Relaxed surfaces of Y3RhSn2 (Pnma)

Miller indices refer to the conventional cell with roughly a = 12.3 Å, b = 4.4 Å, c = 11.6 Å. A slab's termination, or an adsorbate's site, needn't be the most stable one. Unless it was free, the lattice is the bulk crystal's, which may come from another functional.

A (101) slab (4 Rh, 8 Sn and 12 Y atoms), relaxed in RPBE:
24
Lattice="4.4174 0 0 0 17.1402 0 0 0 23.3233" pbc="T T F"
Y 1.104 4.334 7.773
Y 3.313 1.066 8.252
Sn 3.313 6.433 8.927
Y 1.104 8.645 9.053
Sn 3.313 15.232 9.218
Rh 3.313 3.695 9.444
Sn 3.313 10.699 9.822
Sn 1.104 2.083 10.057
Y 1.104 12.918 10.292
Y 1.104 5.122 11.019
Y 1.104 16.259 11.352
Rh 1.104 9.989 11.512
Rh 3.313 14.376 11.812
Y 3.313 8.106 11.972
Y 3.313 2.103 12.304
Y 3.313 11.447 13.031
Sn 3.313 5.141 13.267
Sn 1.104 13.666 13.501
Rh 1.104 3.529 13.879
Sn 1.104 9.133 14.105
Y 3.313 15.72 14.27
Sn 1.104 0.792 14.396
Y 1.104 6.159 15.071
Y 3.313 2.89 15.55

A (101) slab with N added as an adsorbate (1 N, 8 Rh, 16 Sn and 24 Y atoms), relaxed in RPBE with the first 28 atoms held:
49
Lattice="8.8349 0 0 0 17.1402 0 0 0 23.3233" pbc="T T F"
Y 1.104 4.334 6.523
Y 5.522 4.334 6.523
Y 3.313 1.066 7.002
Y 7.73 1.066 7.002
Sn 3.313 6.433 7.677
Sn 7.73 6.433 7.677
Y 1.104 8.645 7.803
Y 5.522 8.645 7.803
Sn 3.313 15.232 7.968
Sn 7.73 15.232 7.968
Rh 3.313 3.695 8.194
Rh 7.73 3.695 8.194
Sn 3.313 10.699 8.572
Sn 7.73 10.699 8.572
Sn 1.104 2.083 8.807
Sn 5.522 2.083 8.807
Y 1.104 12.918 9.042
Y 5.522 12.918 9.042
Y 1.104 5.122 9.769
Y 5.522 5.122 9.769
Y 1.104 16.259 10.102
Y 5.522 16.259 10.102
Rh 1.104 9.989 10.262
Rh 5.522 9.989 10.262
Rh 3.313 14.376 10.562
Rh 7.73 14.376 10.562
Y 3.313 8.106 10.722
Y 7.73 8.106 10.722
Y 7.73 2.175 11.034
Y 3.313 2.009 11.084
Sn 3.313 4.99 11.784
Y 7.73 11.427 11.799
Y 3.313 11.466 11.764
Sn 7.73 5.23 12.209
Sn 1.092 13.662 12.252
Sn 5.534 13.662 12.252
Rh 1.072 3.526 12.604
Rh 5.554 3.526 12.604
Sn 1.139 9.107 12.849
Sn 5.488 9.107 12.849
Y 3.313 15.697 13.035
Y 7.73 15.73 13.037
Sn 1.121 0.812 13.162
Sn 5.505 0.812 13.162
Y 1.485 6.098 13.983
Y 5.141 6.098 13.983
Y 7.73 2.843 14.277
Y 3.313 3.209 14.41
N 3.313 5.341 14.883

A (101) slab with N added as an adsorbate (1 N, 8 Rh, 16 Sn and 24 Y atoms), relaxed in RPBE with the first 28 atoms held:
49
Lattice="8.8349 0 0 0 17.1402 0 0 0 23.3233" pbc="T T F"
Y 1.104 4.334 6.523
Y 5.522 4.334 6.523
Y 3.313 1.066 7.002
Y 7.73 1.066 7.002
Sn 3.313 6.433 7.677
Sn 7.73 6.433 7.677
Y 1.104 8.645 7.803
Y 5.522 8.645 7.803
Sn 3.313 15.232 7.968
Sn 7.73 15.232 7.968
Rh 3.313 3.695 8.194
Rh 7.73 3.695 8.194
Sn 3.313 10.699 8.572
Sn 7.73 10.699 8.572
Sn 1.104 2.083 8.807
Sn 5.522 2.083 8.807
Y 1.104 12.918 9.042
Y 5.522 12.918 9.042
Y 1.104 5.122 9.769
Y 5.522 5.122 9.769
Y 1.104 16.259 10.102
Y 5.522 16.259 10.102
Rh 1.104 9.989 10.262
Rh 5.522 9.989 10.262
Rh 3.313 14.376 10.562
Rh 7.73 14.376 10.562
Y 3.313 8.106 10.722
Y 7.73 8.106 10.722
Y 3.374 2.149 11.055
Y 7.669 2.15 11.055
Y 3.3 11.459 11.778
Y 7.744 11.459 11.778
Sn 3.32 5.149 12.037
Sn 7.723 5.149 12.037
Sn 5.522 13.66 12.248
Sn 1.104 13.692 12.274
Rh 1.105 3.538 12.422
Rh 5.521 3.602 12.736
Sn 1.104 9.119 12.86
Sn 5.522 9.151 12.852
Sn 1.104 0.792 12.987
Y 3.348 15.74 13.031
Y 7.696 15.74 13.031
Sn 5.522 0.899 13.286
Y 5.522 6.166 13.807
Y 1.104 6.04 13.988
Y 2.982 2.965 14.44
Y 8.061 2.965 14.439
N 1.104 4.063 14.886

A (101) slab (8 Rh, 16 Sn and 24 Y atoms), relaxed in RPBE with the first 28 atoms held:
48
Lattice="8.8349 0 0 0 17.1402 0 0 0 23.3233" pbc="T T F"
Y 1.104 4.334 6.523
Y 5.522 4.334 6.523
Y 3.313 1.066 7.002
Y 7.73 1.066 7.002
Sn 3.313 6.433 7.677
Sn 7.73 6.433 7.677
Y 1.104 8.645 7.803
Y 5.522 8.645 7.803
Sn 3.313 15.232 7.968
Sn 7.73 15.232 7.968
Rh 3.313 3.695 8.194
Rh 7.73 3.695 8.194
Sn 3.313 10.699 8.572
Sn 7.73 10.699 8.572
Sn 1.104 2.083 8.807
Sn 5.522 2.083 8.807
Y 1.104 12.918 9.042
Y 5.522 12.918 9.042
Y 1.104 5.122 9.769
Y 5.522 5.122 9.769
Y 1.104 16.259 10.102
Y 5.522 16.259 10.102
Rh 1.104 9.989 10.262
Rh 5.522 9.989 10.262
Rh 3.313 14.376 10.562
Rh 7.73 14.376 10.562
Y 3.313 8.106 10.722
Y 7.73 8.106 10.722
Y 3.313 2.112 11.06
Y 7.73 2.113 11.054
Y 3.313 11.454 11.778
Y 7.73 11.454 11.781
Sn 7.73 5.147 12.023
Sn 3.313 5.153 12.016
Sn 1.104 13.675 12.26
Sn 5.522 13.675 12.26
Rh 1.109 3.538 12.632
Rh 5.517 3.538 12.632
Sn 1.106 9.137 12.854
Sn 5.52 9.137 12.854
Y 3.313 15.732 13.02
Y 7.73 15.734 13.019
Sn 1.103 0.805 13.158
Sn 5.523 0.805 13.158
Y 1.105 6.164 13.826
Y 5.521 6.164 13.826
Y 3.313 2.918 14.311
Y 7.73 2.906 14.311
